Relaxed structures from a DFT study of the C54 TiSi2(001) / 11.9 F atoms per nm² / C54 TiSi2(001) junction

They can include metastable forms and reference structures, such as a clean host or a free molecule. Learned potentials proposed many of the starting structures, and made any amorphous part.

The stack (F7Si62Ti31), relaxed in r2SCAN under constraints:
100
Lattice="8.2279 0 0 -4.114 7.1682 0 0 0 37" pbc="T T F"
Ti 2.057 1.195 6.5
Si 4.834 1.195 6.5
Si 7.508 1.195 6.5
Ti -2.057 3.584 6.5
Si 0.72 3.584 6.5
Si 3.394 3.584 6.5
Si -3.394 5.973 6.5
Si -0.72 5.973 6.5
Ti 2.057 5.973 6.5
Ti 0 0 8.63
Si 2.777 0 8.63
Si 5.451 0 8.63
Si -1.337 2.389 8.63
Si 1.337 2.389 8.63
Ti 4.114 2.389 8.63
Ti 0 4.779 8.63
Si 2.777 4.779 8.63
Si 5.451 4.779 8.63
Si 0.739 1.183 10.782
Si 3.391 1.189 10.762
Ti 6.178 1.189 10.769
Si -0.723 3.586 10.781
Ti 2.063 3.582 10.76
Si 4.847 3.582 10.778
Ti -2.051 5.973 10.795
Si 0.734 5.972 10.76
Si 3.399 5.962 10.772
Ti 4.128 0.005 12.901
Ti 0.013 2.386 12.912
Si 2.769 2.378 12.878
Si 5.482 2.384 12.908
Si -1.336 4.774 12.941
Si 1.386 4.793 12.874
Ti 4.148 4.785 12.943
Si 2.779 7.154 12.884
Si -2.756 7.16 12.976
Si 0.802 3.695 14.933
Si 7.479 1.064 14.969
Si 4.9 1.252 15.001
Si 3.369 3.462 14.952
Si -0.635 5.949 15.015
Si -3.405 6.036 15.129
Ti 2.074 5.962 15.096
Ti 2.087 1.196 15.167
Ti -2.031 3.58 15.158
F 1.909 0.766 17.063
F -2.076 4.008 17.078
F 2.108 5.896 17.22
Ti -1.756 5.969 17.285
F 2.178 3.426 17.735
F 0.131 4.794 17.986
Si 1.732 4.792 18.449
F -0.87 6.903 18.823
F 6.972 2.094 18.87
Si 4.523 5.643 19.125
Ti 6.874 2.217 20.663
Ti -1.363 7.028 20.735
Si -2.562 4.566 20.836
Ti 2.685 4.706 20.806
Si 4.073 2.134 20.94
Si 1.488 2.33 20.896
Si 4.014 7.06 20.881
Si -0.018 4.446 20.964
Si 1.455 7.114 20.955
Ti 0.711 1.042 22.993
Si 3.443 1.031 23.003
Si 6.14 1.082 23.016
Si -0.667 3.386 23.028
Si 2.03 3.439 23.001
Ti 4.794 3.439 23
Si -2.101 5.816 22.952
Ti 0.673 5.819 22.985
Si 3.461 5.82 22.973
Si -0.032 2.224 25.141
Ti 2.743 2.238 25.134
Si 5.52 2.243 25.136
Ti -1.379 4.631 25.128
Si 1.408 4.63 25.13
Si 4.062 4.636 25.137
Si -2.684 7.008 25.13
Si -0.038 7.013 25.131
Ti 2.75 7.015 25.128
Si 2.035 1.037 27.275
Ti 4.812 1.037 27.275
Si 7.589 1.037 27.275
Ti 0.698 3.427 27.275
Si 3.475 3.427 27.275
Si 6.149 3.427 27.275
Si -0.639 5.816 27.275
Si 2.035 5.816 27.275
Ti 4.812 5.816 27.275
Si 1.418 2.232 29.406
Si 4.092 2.232 29.406
Ti 6.869 2.232 29.406
Si -0.022 4.622 29.406
Ti 2.755 4.622 29.406
Si 5.532 4.622 29.406
Ti -1.359 7.011 29.406
Si 1.418 7.011 29.406
Si 4.092 7.011 29.406

The stack (F7Si62Ti31), relaxed in r2SCAN under constraints:
100
Lattice="8.2279 0 0 -4.114 7.1682 0 0 0 37" pbc="T T F"
Ti 2.057 1.195 6.5
Si 4.834 1.195 6.5
Si 7.508 1.195 6.5
Ti -2.057 3.584 6.5
Si 0.72 3.584 6.5
Si 3.394 3.584 6.5
Si -3.394 5.973 6.5
Si -0.72 5.973 6.5
Ti 2.057 5.973 6.5
Ti 0 0 8.63
Si 2.777 0 8.63
Si 5.451 0 8.63
Si -1.337 2.389 8.63
Si 1.337 2.389 8.63
Ti 4.114 2.389 8.63
Ti 0 4.779 8.63
Si 2.777 4.779 8.63
Si 5.451 4.779 8.63
Si 0.728 1.195 10.772
Si 3.388 1.194 10.76
Ti 6.166 1.191 10.788
Si -0.745 3.589 10.772
Ti 2.057 3.581 10.761
Si 4.847 3.581 10.791
Ti -2.054 5.976 10.781
Si 0.732 5.968 10.756
Si 3.392 5.966 10.778
Si 1.359 0.007 12.923
Ti 0.001 2.402 12.903
Si 2.744 2.36 12.878
Si -1.305 4.8 12.924
Si 1.36 4.777 12.89
Ti 4.111 4.772 12.928
Si 2.759 7.141 12.921
Ti 0.019 7.165 12.886
Si 5.438 2.378 12.954
Si 7.534 1.157 14.966
Si 3.362 3.407 14.95
Si 0.784 3.688 14.971
Si -3.257 5.946 15.02
Si -0.7 5.951 15.035
Si 4.702 1.186 15.097
Ti -2.011 3.557 15.1
Ti 2.076 5.952 15.141
Ti 2.001 1.182 15.191
Si 6.206 1.539 16.843
F 2.657 5.65 17.018
F 1.448 1.17 17.124
Ti 4.075 7.043 17.102
Si -2.219 4.33 17.541
F -2.396 5.946 17.946
F 4.677 3.875 18.321
F -1.072 4.098 18.771
F 3.473 1.572 19.089
F 3.623 6.765 19.056
Ti 3.364 1.721 20.873
Ti -0.773 4.131 20.946
Ti 3.386 6.532 20.954
Si 0.577 1.713 21.117
Si 6.203 1.859 21.119
Si 4.631 4.007 21.147
Si 2.067 4.192 21.08
Si 0.549 6.367 21.116
Si -2.021 6.618 21.143
Si -0.04 0.545 23.189
Ti 5.426 0.54 23.156
Si 2.669 0.575 23.211
Ti 1.308 2.944 23.208
Si 4.051 2.897 23.217
Si -1.447 2.959 23.196
Ti -2.817 5.325 23.18
Si -0.062 5.301 23.199
Si 2.653 5.323 23.19
Ti -0.749 1.742 25.325
Si 2.035 1.739 25.347
Si 4.697 1.728 25.335
Si -2.09 4.131 25.334
Si 0.576 4.131 25.346
Ti 3.359 4.128 25.331
Si -3.54 6.52 25.333
Ti -0.753 6.517 25.329
Si 2.035 6.523 25.328
Ti 1.307 0.543 27.475
Si 4.084 0.543 27.475
Si 6.758 0.543 27.475
Si -0.03 2.932 27.475
Si 2.644 2.932 27.475
Ti 5.421 2.932 27.475
Si -1.47 5.322 27.475
Ti 1.307 5.322 27.475
Si 4.084 5.322 27.475
Si 0.587 1.737 29.606
Ti 3.364 1.737 29.606
Si 6.141 1.737 29.606
Ti -0.75 4.127 29.606
Si 2.027 4.127 29.606
Si 4.701 4.127 29.606
Si -2.087 6.516 29.606
Si 0.587 6.516 29.606
Ti 3.364 6.516 29.606

The stack (F7Si62Ti31), relaxed in r2SCAN under constraints:
100
Lattice="8.2279 0 0 -4.114 7.1682 0 0 0 37" pbc="T T F"
Ti 2.057 1.195 6.5
Si 4.834 1.195 6.5
Si 7.508 1.195 6.5
Ti -2.057 3.584 6.5
Si 0.72 3.584 6.5
Si 3.394 3.584 6.5
Si -3.394 5.973 6.5
Si -0.72 5.973 6.5
Ti 2.057 5.973 6.5
Ti 0 0 8.63
Si 2.777 0 8.63
Si 5.451 0 8.63
Si -1.337 2.389 8.63
Si 1.337 2.389 8.63
Ti 4.114 2.389 8.63
Ti 0 4.779 8.63
Si 2.777 4.779 8.63
Si 5.451 4.779 8.63
Si 0.73 1.192 10.77
Si 3.389 1.19 10.762
Ti 6.168 1.194 10.795
Si -0.732 3.581 10.762
Ti 2.058 3.579 10.77
Si 4.838 3.578 10.787
Ti -2.06 5.978 10.768
Si 0.732 5.96 10.769
Si 3.382 5.976 10.788
Si 1.372 0.013 12.916
Ti 4.144 0.004 12.899
Si 2.748 2.349 12.883
Ti 0.004 2.396 12.895
Si -1.345 4.756 12.867
Si 1.363 4.763 12.918
Ti 4.099 4.76 12.924
Si 2.764 7.163 12.945
Si 5.457 2.397 12.959
Si -0.679 5.849 14.889
Si -0.641 1.197 15.011
Si 3.326 3.396 14.965
Si 0.778 3.623 15.03
Si -3.297 5.967 14.969
Si 4.76 1.259 15.087
Ti -1.957 3.585 15.127
Ti 2.101 5.954 15.143
Ti 2.013 1.14 15.21
Si 6.209 1.577 16.873
F 2.659 5.621 17.042
Ti 4.047 7.02 17.091
F 1.634 0.863 17.176
Si -1.429 4.664 17.423
F -0.391 5.892 17.626
F -2.789 5.384 18.044
F -0.931 3.948 18.88
F 3.592 1.854 19.092
F 3.659 6.889 19.072
Ti 3.497 1.852 20.888
Ti -0.642 4.217 20.992
Ti 3.511 6.637 20.975
Si 2.194 4.327 21.122
Si 0.659 6.481 21.134
Si -1.898 6.717 21.148
Si 0.692 1.788 21.154
Si 6.321 1.952 21.168
Si 4.773 4.152 21.16
Si 0.087 0.64 23.225
Ti 5.552 0.64 23.192
Si 2.799 0.678 23.227
Ti 1.437 3.047 23.224
Si 4.187 3.011 23.228
Si -1.317 3.059 23.235
Ti -2.678 5.433 23.215
Si 0.073 5.408 23.228
Si 2.792 5.436 23.224
Ti -0.619 1.843 25.357
Si 2.166 1.844 25.369
Si 4.824 1.835 25.361
Si -1.957 4.234 25.366
Si 0.71 4.232 25.371
Ti 3.492 4.231 25.356
Si -3.406 6.622 25.365
Ti -0.622 6.622 25.355
Si 2.165 6.626 25.361
Ti 1.438 0.646 27.504
Si 4.214 0.646 27.504
Si 6.888 0.646 27.504
Si 0.1 3.035 27.504
Si 2.775 3.035 27.504
Ti 5.551 3.035 27.504
Si -1.339 5.424 27.504
Ti 1.437 5.424 27.504
Si 4.214 5.424 27.504
Si 0.718 1.84 29.634
Ti 3.494 1.84 29.634
Si 6.271 1.84 29.634
Ti -0.619 4.23 29.634
Si 2.157 4.23 29.634
Si 4.832 4.23 29.634
Si -1.957 6.619 29.634
Si 0.718 6.619 29.634
Ti 3.494 6.619 29.634

The stack (F7Si66Ti33), relaxed in r2SCAN under constraints:
106
Lattice="8.2279 0 0 -4.114 7.1682 0 0 0 37" pbc="T T F"
Ti 2.057 1.195 6.5
Si 4.834 1.195 6.5
Si 7.508 1.195 6.5
Ti -2.057 3.584 6.5
Si 0.72 3.584 6.5
Si 3.394 3.584 6.5
Si -3.394 5.973 6.5
Si -0.72 5.973 6.5
Ti 2.057 5.973 6.5
Ti 0 0 8.63
Si 2.777 0 8.63
Si 5.451 0 8.63
Si -1.337 2.389 8.63
Si 1.337 2.389 8.63
Ti 4.114 2.389 8.63
Ti 0 4.779 8.63
Si 2.777 4.779 8.63
Si 5.451 4.779 8.63
Si 0.737 1.187 10.767
Si 3.383 1.203 10.78
Ti 6.165 1.204 10.776
Si -0.744 3.596 10.768
Ti 2.06 3.578 10.781
Si 4.855 3.571 10.796
Ti -2.059 5.975 10.771
Si 0.724 5.977 10.769
Si 3.389 5.963 10.763
Ti 0.001 2.394 12.871
Si 2.741 2.368 12.936
Si -1.354 4.794 12.927
Si 1.336 4.78 12.889
Ti 4.118 4.787 12.908
Si -2.76 7.163 12.918
Ti -0.006 7.164 12.907
Si 2.764 7.155 12.878
Si 5.479 2.367 12.965
Si -0.639 1.118 14.893
Si 3.585 3.48 14.976
Si 0.548 3.725 14.96
Ti 2.05 5.946 15.036
Si -0.782 5.999 15.04
Si 4.689 1.104 15.116
Si 4.74 6.026 15.052
Ti 2.006 1.185 15.156
Ti -2.084 3.658 15.155
Si 2.077 3.773 16.682
Si 6.346 0.792 16.814
F 1.336 0.899 17.199
F 5.828 3.984 17.221
Ti -2.109 6.105 17.161
Ti 4.369 2.431 17.338
Si 3.368 5.89 17.299
F 3.586 0.872 18.033
F -0.368 5.197 18.128
F -0.223 2.784 18.393
Ti 0.002 0.706 18.831
Si 2.803 4.12 18.871
F 5.282 2.475 19.25
F -2.434 6.66 19.165
Si 0.225 4.133 19.288
Si 1.927 6.633 19.538
Ti 5.878 2.002 21.058
Si 0.394 1.913 21.202
Si -1.107 4.376 21.205
Ti 1.857 4.377 21.185
Ti -2.339 6.781 21.201
Si 2.974 1.912 21.305
Si 4.559 4.54 21.339
Si 3.358 6.757 21.29
Si 0.338 6.945 21.255
Si -1.556 3.157 23.349
Si 1.068 3.157 23.347
Ti -0.234 5.56 23.322
Ti -0.249 0.798 23.432
Si 2.523 0.776 23.412
Si 5.235 0.796 23.355
Ti 3.869 3.167 23.35
Si -3.004 5.584 23.427
Si 2.529 5.569 23.377
Si -0.987 1.991 25.528
Ti 1.804 1.98 25.516
Si 4.595 1.98 25.493
Ti -2.295 4.361 25.518
Si 0.501 4.366 25.496
Si 3.143 4.367 25.496
Si -0.953 6.741 25.504
Si -3.629 6.758 25.537
Ti 1.816 6.763 25.514
Si 1.094 0.783 27.656
Ti 3.871 0.783 27.656
Si 6.648 0.783 27.656
Ti -0.243 3.172 27.656
Si 2.534 3.172 27.656
Si 5.208 3.172 27.656
Si -1.58 5.562 27.656
Si 1.094 5.562 27.656
Ti 3.871 5.562 27.656
Si 0.477 1.977 29.786
Si 3.151 1.977 29.786
Ti 5.928 1.977 29.786
Si -0.963 4.367 29.786
Ti 1.814 4.367 29.786
Si 4.591 4.367 29.786
Ti -2.3 6.756 29.786
Si 0.477 6.756 29.786
Si 3.151 6.756 29.786

One of the parted halves (F2Si31Ti16), relaxed in r2SCAN with the first 18 atoms held:
49
Lattice="8.2279 0 0 -4.114 7.1682 0 0 0 37" pbc="T T F"
Ti 2.057 1.195 6.5
Si 4.834 1.195 6.5
Si 7.508 1.195 6.5
Ti -2.057 3.584 6.5
Si 0.72 3.584 6.5
Si 3.394 3.584 6.5
Si -3.394 5.973 6.5
Si -0.72 5.973 6.5
Ti 2.057 5.973 6.5
Ti 0 0 8.63
Si 2.777 0 8.63
Si 5.451 0 8.63
Si -1.337 2.389 8.63
Si 1.337 2.389 8.63
Ti 4.114 2.389 8.63
Ti 0 4.779 8.63
Si 2.777 4.779 8.63
Si 5.451 4.779 8.63
Si 0.73 1.198 10.779
Si 3.372 1.204 10.776
Ti 6.17 1.193 10.774
Si -0.719 3.573 10.774
Ti 2.064 3.583 10.778
Si 4.85 3.58 10.774
Ti -2.057 5.972 10.764
Si 0.729 5.974 10.762
Si 3.389 5.979 10.779
Si 1.351 0 12.9
Si 6.885 0.002 12.92
Ti 0.01 2.397 12.943
Si 2.766 2.413 12.935
Si 5.476 2.393 12.914
Si -1.369 4.767 12.892
Si 1.349 4.795 12.899
Ti 4.123 4.788 12.904
Ti -0.016 7.152 12.888
Si 4.744 1.222 14.936
Si -0.595 1.075 15.038
Si 0.774 3.738 15.004
Si -0.781 5.842 14.983
Si -3.338 6.035 15.015
Ti 2.11 1.209 15.113
Ti 6.181 3.541 15.071
Si 3.448 3.644 15.074
Ti 2.014 6.028 15.079
Si 6.142 1.113 16.811
F 2.386 1.254 17.127
Ti 3.956 2.373 17.13
F 4.04 3.574 18.449

One of the parted halves (F5Si33Ti16), relaxed in r2SCAN with the first 18 atoms held:
54
Lattice="8.2279 0 0 -4.114 7.1682 0 0 0 37" pbc="T T F"
Si 0.335 0.958 27.593
Ti 3.112 0.958 27.593
Si 5.889 0.958 27.593
Ti -1.002 3.348 27.593
Si 1.775 3.348 27.593
Si 4.449 3.348 27.593
Si -2.339 5.737 27.593
Si 0.335 5.737 27.593
Ti 3.112 5.737 27.593
Si -0.282 2.153 29.724
Si 2.392 2.153 29.724
Ti 5.169 2.153 29.724
Si -1.722 4.542 29.724
Ti 1.055 4.542 29.724
Si 3.832 4.542 29.724
Ti -3.059 6.932 29.724
Si -0.282 6.932 29.724
Si 2.392 6.932 29.724
F 4.707 4.52 17.149
F -1.049 4.401 18.111
F 0.119 6.516 18.06
Ti 5.049 4.599 18.899
F 4.862 2.664 19.044
Si -0.005 5.273 19.052
F -2.559 6.459 19.076
Si 7.102 0.872 19.227
Si 2.756 5.629 19.43
Ti 5.15 2.203 21.007
Ti -3.084 6.945 21.027
Si -0.292 2.178 21.089
Si 2.283 2.103 21.237
Si -1.625 4.428 21.154
Ti 1.049 4.627 21.174
Si 3.827 4.55 21.249
Si -0.315 7.008 21.222
Si 2.188 7.066 21.253
Si 1.759 0.951 23.307
Si 4.44 0.979 23.314
Ti 7.236 0.979 23.336
Si 0.317 3.33 23.322
Ti 3.103 3.337 23.322
Si 5.887 3.335 23.277
Ti -1.017 5.728 23.295
Si 1.765 5.738 23.342
Si 4.454 5.776 23.285
Si 3.844 2.15 25.45
Si -0.27 4.54 25.444
Ti 5.162 4.547 25.434
Si -1.73 6.927 25.442
Ti 1.052 2.149 25.454
Si 6.49 2.161 25.452
Si 2.381 4.545 25.457
Ti 1.054 6.939 25.451
Si 3.845 6.934 25.453

One of the parted halves (F4Si32Ti16), relaxed in r2SCAN with the first 18 atoms held:
52
Lattice="8.2279 0 0 -4.114 7.1682 0 0 0 37" pbc="T T F"
Ti 2.057 1.195 6.5
Si 4.834 1.195 6.5
Si 7.508 1.195 6.5
Ti -2.057 3.584 6.5
Si 0.72 3.584 6.5
Si 3.394 3.584 6.5
Si -3.394 5.973 6.5
Si -0.72 5.973 6.5
Ti 2.057 5.973 6.5
Ti 0 0 8.63
Si 2.777 0 8.63
Si 5.451 0 8.63
Si -1.337 2.389 8.63
Si 1.337 2.389 8.63
Ti 4.114 2.389 8.63
Ti 0 4.779 8.63
Si 2.777 4.779 8.63
Si 5.451 4.779 8.63
Si 0.741 1.185 10.789
Si 3.389 1.186 10.796
Ti 6.178 1.185 10.763
Si -0.715 3.583 10.773
Ti 2.059 3.586 10.774
Si 4.837 3.58 10.754
Ti -2.067 5.982 10.77
Si 0.719 5.99 10.793
Si 3.372 5.982 10.757
Ti 0.024 2.399 12.91
Si 2.776 2.391 12.933
Si 5.445 2.412 12.851
Si -1.332 4.765 12.863
Si 1.341 4.794 12.92
Ti 4.106 4.791 12.855
Si -2.78 7.161 12.948
Si 2.782 7.159 12.917
Ti 4.105 0.001 12.975
Si 7.347 1.255 14.971
Si 4.834 1.371 15.042
Si 0.839 3.647 15.018
Si 3.439 3.591 15.013
Si 4.882 5.81 15.022
Ti 2.064 1.17 15.127
Ti 6.147 3.586 15.071
Si -0.641 5.725 15.076
Ti 2.046 6.029 15.117
Si 4.063 0.039 16.71
Si 0.019 0.074 16.708
F 6.133 3.464 17.093
Ti 4.961 4.916 17.541
F 4.197 0.105 18.297
F 3.577 4.108 18.265
F -2.176 5.632 18.725

One of the parted halves (F3Si32Ti16), relaxed in r2SCAN with the first 18 atoms held:
51
Lattice="8.2279 0 0 -4.114 7.1682 0 0 0 37" pbc="T T F"
Si 0.335 0.958 27.593
Ti 3.112 0.958 27.593
Si 5.889 0.958 27.593
Ti -1.002 3.348 27.593
Si 1.775 3.348 27.593
Si 4.449 3.348 27.593
Si -2.339 5.737 27.593
Si 0.335 5.737 27.593
Ti 3.112 5.737 27.593
Si -0.282 2.153 29.724
Si 2.392 2.153 29.724
Ti 5.169 2.153 29.724
Si -1.722 4.542 29.724
Ti 1.055 4.542 29.724
Si 3.832 4.542 29.724
Ti -3.059 6.932 29.724
Si -0.282 6.932 29.724
Si 2.392 6.932 29.724
F 2.866 3.499 17.019
Ti 2.771 3.53 18.776
F 4.459 2.532 19.067
F 1.064 4.503 19.068
Si 1.036 1.595 19.396
Si 3.541 6.001 19.444
Ti 5.066 2.215 21.002
Si -0.451 2.229 21.115
Ti 1.02 4.571 21.065
Si 2.24 7.044 21.111
Si 2.414 2.059 21.233
Si 3.915 4.566 21.24
Ti -3.013 6.907 21.219
Si -1.776 4.421 21.255
Si -0.263 7.07 21.25
Ti 7.254 0.946 23.3
Si 1.773 0.953 23.34
Si 4.474 0.998 23.322
Si 0.337 3.325 23.257
Si 5.884 3.307 23.328
Ti 3.087 3.357 23.329
Ti -0.982 5.728 23.317
Si 1.787 5.761 23.257
Si 4.452 5.747 23.35
Ti 1.056 2.157 25.449
Si -0.266 4.533 25.439
Si 2.367 4.56 25.45
Ti 1.059 6.93 25.44
Si 6.508 2.135 25.45
Si 3.832 2.161 25.462
Ti 5.168 4.534 25.454
Si -1.717 6.926 25.452
Si 3.849 6.932 25.461

One of the parted halves (F4Si32Ti16), relaxed in r2SCAN with the first 18 atoms held:
52
Lattice="8.2279 0 0 -4.114 7.1682 0 0 0 37" pbc="T T F"
Si 0.335 0.958 27.593
Ti 3.112 0.958 27.593
Si 5.889 0.958 27.593
Ti -1.002 3.348 27.593
Si 1.775 3.348 27.593
Si 4.449 3.348 27.593
Si -2.339 5.737 27.593
Si 0.335 5.737 27.593
Ti 3.112 5.737 27.593
Si -0.282 2.153 29.724
Si 2.392 2.153 29.724
Ti 5.169 2.153 29.724
Si -1.722 4.542 29.724
Ti 1.055 4.542 29.724
Si 3.832 4.542 29.724
Ti -3.059 6.932 29.724
Si -0.282 6.932 29.724
Si 2.392 6.932 29.724
F 3.163 3.421 17.096
Ti 3.279 3.286 18.848
F 4.872 2.265 19.152
F -1.7 4.69 19.412
F -0.52 6.863 19.411
Si 1.088 2.173 19.455
Si 3.143 5.738 19.53
Si -1.749 4.408 21.022
Si -0.307 7.092 21.017
Ti 1.188 4.469 21.143
Ti -3.213 7.036 21.14
Ti 5.137 2.166 21.212
Si -0.406 2.366 21.219
Si 2.13 6.942 21.221
Si 2.532 2.049 21.282
Si 3.988 4.475 21.286
Ti -1.013 5.743 23.167
Si 1.743 0.946 23.317
Ti 7.23 0.959 23.269
Si 0.372 3.368 23.314
Si 1.767 5.726 23.32
Si 4.441 5.764 23.321
Si 4.431 0.94 23.36
Ti 3.1 3.357 23.378
Si 5.884 3.356 23.361
Si 6.507 2.157 25.436
Si -0.3 4.56 25.407
Si -1.722 6.914 25.416
Si 3.839 6.945 25.447
Si 3.844 2.134 25.462
Ti 1.056 2.158 25.454
Si 2.366 4.556 25.473
Ti 5.152 4.555 25.458
Ti 1.052 6.921 25.467

One of the parted halves (F2Si31Ti16), relaxed in r2SCAN with the first 18 atoms held:
49
Lattice="8.2279 0 0 -4.114 7.1682 0 0 0 37" pbc="T T F"
Ti 2.057 1.195 6.5
Si 4.834 1.195 6.5
Si 7.508 1.195 6.5
Ti -2.057 3.584 6.5
Si 0.72 3.584 6.5
Si 3.394 3.584 6.5
Si -3.394 5.973 6.5
Si -0.72 5.973 6.5
Ti 2.057 5.973 6.5
Ti 0 0 8.63
Si 2.777 0 8.63
Si 5.451 0 8.63
Si -1.337 2.389 8.63
Si 1.337 2.389 8.63
Ti 4.114 2.389 8.63
Ti 0 4.779 8.63
Si 2.777 4.779 8.63
Si 5.451 4.779 8.63
Si 0.731 1.2 10.775
Si 3.391 1.191 10.767
Ti 6.174 1.193 10.773
Si -0.732 3.584 10.795
Ti 2.062 3.582 10.766
Si 4.856 3.58 10.765
Ti -2.056 5.971 10.782
Si 0.723 5.977 10.766
Si 3.384 5.979 10.764
Si 1.338 0.006 12.912
Ti 4.121 0.007 12.912
Si 6.89 0.005 12.914
Ti 0.008 2.394 12.939
Si 2.762 2.367 12.89
Si 5.448 2.398 12.911
Si -1.326 4.789 12.949
Si 1.356 4.8 12.882
Ti 4.097 4.761 12.886
Si -3.321 5.89 14.936
Si 7.356 1.228 15.04
Si 4.818 1.297 15.024
Si 3.343 3.449 14.992
Si 0.797 3.732 14.98
Ti 2.005 1.184 15.064
Ti -2.066 3.631 15.137
Si -0.661 6.042 15.097
Ti 2.127 5.958 15.065
Si 4.083 7.091 16.752
F -2.126 3.897 17.16
Ti -1.984 5.818 17.171
F -0.991 6.541 18.47

One of the parted halves (F5Si33Ti16), relaxed in r2SCAN with the first 18 atoms held:
54
Lattice="8.2279 0 0 -4.114 7.1682 0 0 0 37" pbc="T T F"
Si 0.335 0.958 27.593
Ti 3.112 0.958 27.593
Si 5.889 0.958 27.593
Ti -1.002 3.348 27.593
Si 1.775 3.348 27.593
Si 4.449 3.348 27.593
Si -2.339 5.737 27.593
Si 0.335 5.737 27.593
Ti 3.112 5.737 27.593
Si -0.282 2.153 29.724
Si 2.392 2.153 29.724
Ti 5.169 2.153 29.724
Si -1.722 4.542 29.724
Ti 1.055 4.542 29.724
Si 3.832 4.542 29.724
Ti -3.059 6.932 29.724
Si -0.282 6.932 29.724
Si 2.392 6.932 29.724
F 0.851 4.497 17.301
F 2.072 2.54 18.153
F -0.416 2.619 18.281
Si 0.811 3.593 18.629
F -2.459 7.149 18.943
F 4.631 2.43 19.104
Ti 3.186 1.113 19.207
Si 3.213 5.789 19.368
Si 0.965 6.536 19.372
Ti -3.027 6.968 20.953
Ti 5.131 2.16 21.051
Ti 1.06 4.548 21.086
Si -0.309 2.207 21.239
Si -1.75 4.433 21.217
Si 3.906 4.573 21.238
Si 2.485 7.143 21.183
Si 2.297 2.154 21.253
Si -0.325 6.944 21.274
Si 1.748 0.92 23.292
Si 4.465 0.991 23.301
Si 5.888 3.342 23.313
Si 0.321 3.352 23.309
Ti 3.11 3.356 23.312
Ti -1.007 5.711 23.329
Si 1.794 5.745 23.266
Si 4.472 5.773 23.29
Ti 7.234 0.962 23.387
Ti 1.054 2.148 25.441
Si 3.836 2.159 25.444
Ti 5.165 4.548 25.445
Si 2.375 4.551 25.436
Si -1.722 6.93 25.449
Ti 1.064 6.934 25.431
Si 6.491 2.167 25.473
Si -0.261 4.54 25.456
Si 3.847 6.916 25.472

One of the parted halves (F3Si31Ti16), relaxed in r2SCAN with the first 18 atoms held:
50
Lattice="8.2279 0 0 -4.114 7.1682 0 0 0 37" pbc="T T F"
Ti 2.057 1.195 6.5
Si 4.834 1.195 6.5
Si 7.508 1.195 6.5
Ti -2.057 3.584 6.5
Si 0.72 3.584 6.5
Si 3.394 3.584 6.5
Si -3.394 5.973 6.5
Si -0.72 5.973 6.5
Ti 2.057 5.973 6.5
Ti 0 0 8.63
Si 2.777 0 8.63
Si 5.451 0 8.63
Si -1.337 2.389 8.63
Si 1.337 2.389 8.63
Ti 4.114 2.389 8.63
Ti 0 4.779 8.63
Si 2.777 4.779 8.63
Si 5.451 4.779 8.63
Si 0.736 1.192 10.774
Si 3.391 1.188 10.77
Ti 6.176 1.187 10.779
Si -0.723 3.585 10.789
Ti 2.061 3.587 10.766
Si 4.848 3.585 10.76
Ti -2.062 5.972 10.783
Si 0.73 5.979 10.774
Si 3.372 5.983 10.764
Ti 4.121 0.009 12.936
Ti 0.003 2.377 12.926
Si 2.763 2.392 12.89
Si 5.464 2.415 12.894
Si -1.335 4.779 12.929
Si 1.355 4.8 12.898
Ti 4.097 4.776 12.883
Si -2.781 7.163 12.921
Si 2.766 7.154 12.943
Ti 2.049 1.206 15.039
Si 4.791 1.394 14.989
Si 3.312 3.514 15.003
Si 0.736 3.679 14.961
Si 4.843 5.896 14.976
Si -0.734 5.992 15.048
Si 7.33 1.256 15.068
Ti -2.078 3.645 15.132
Ti 2.057 5.952 15.254
Si 0.227 0.168 16.754
F 1.666 5.968 17.021
F -2.115 3.896 17.163
Ti -1.98 5.812 17.196
F -1.016 6.543 18.495

One of the parted halves (F4Si33Ti16), relaxed in r2SCAN with the first 18 atoms held:
53
Lattice="8.2279 0 0 -4.114 7.1682 0 0 0 37" pbc="T T F"
Si 0.335 0.958 27.593
Ti 3.112 0.958 27.593
Si 5.889 0.958 27.593
Ti -1.002 3.348 27.593
Si 1.775 3.348 27.593
Si 4.449 3.348 27.593
Si -2.339 5.737 27.593
Si 0.335 5.737 27.593
Ti 3.112 5.737 27.593
Si -0.282 2.153 29.724
Si 2.392 2.153 29.724
Ti 5.169 2.153 29.724
Si -1.722 4.542 29.724
Ti 1.055 4.542 29.724
Si 3.832 4.542 29.724
Ti -3.059 6.932 29.724
Si -0.282 6.932 29.724
Si 2.392 6.932 29.724
F -0.446 3.348 17.966
F 1.77 2.389 18.282
F -2.442 7.024 18.982
F 4.652 2.3 19.064
Ti 3.17 1.047 19.242
Si 0.584 3.206 19.181
Si 0.839 6.246 19.32
Si 3.188 5.755 19.368
Ti -3.022 6.949 20.982
Si -0.36 2.151 21.079
Ti 5.111 2.161 21.054
Si 3.902 4.546 21.238
Ti 1.1 4.566 21.204
Si 2.395 7.059 21.171
Si 2.367 2.178 21.273
Si -1.74 4.408 21.25
Si -0.29 6.941 21.278
Si 1.766 0.916 23.29
Si 4.47 0.994 23.315
Ti 7.243 0.969 23.324
Si 0.3 3.332 23.282
Si 5.885 3.334 23.331
Ti 3.115 3.361 23.344
Ti -1.001 5.713 23.338
Si 1.81 5.765 23.311
Si 4.479 5.766 23.283
Ti 1.053 2.148 25.433
Ti 5.16 4.55 25.448
Si -1.728 6.932 25.447
Ti 1.056 6.94 25.443
Si 6.497 2.149 25.462
Si 3.832 2.156 25.457
Si -0.264 4.532 25.451
Si 2.369 4.553 25.455
Si 3.842 6.927 25.455
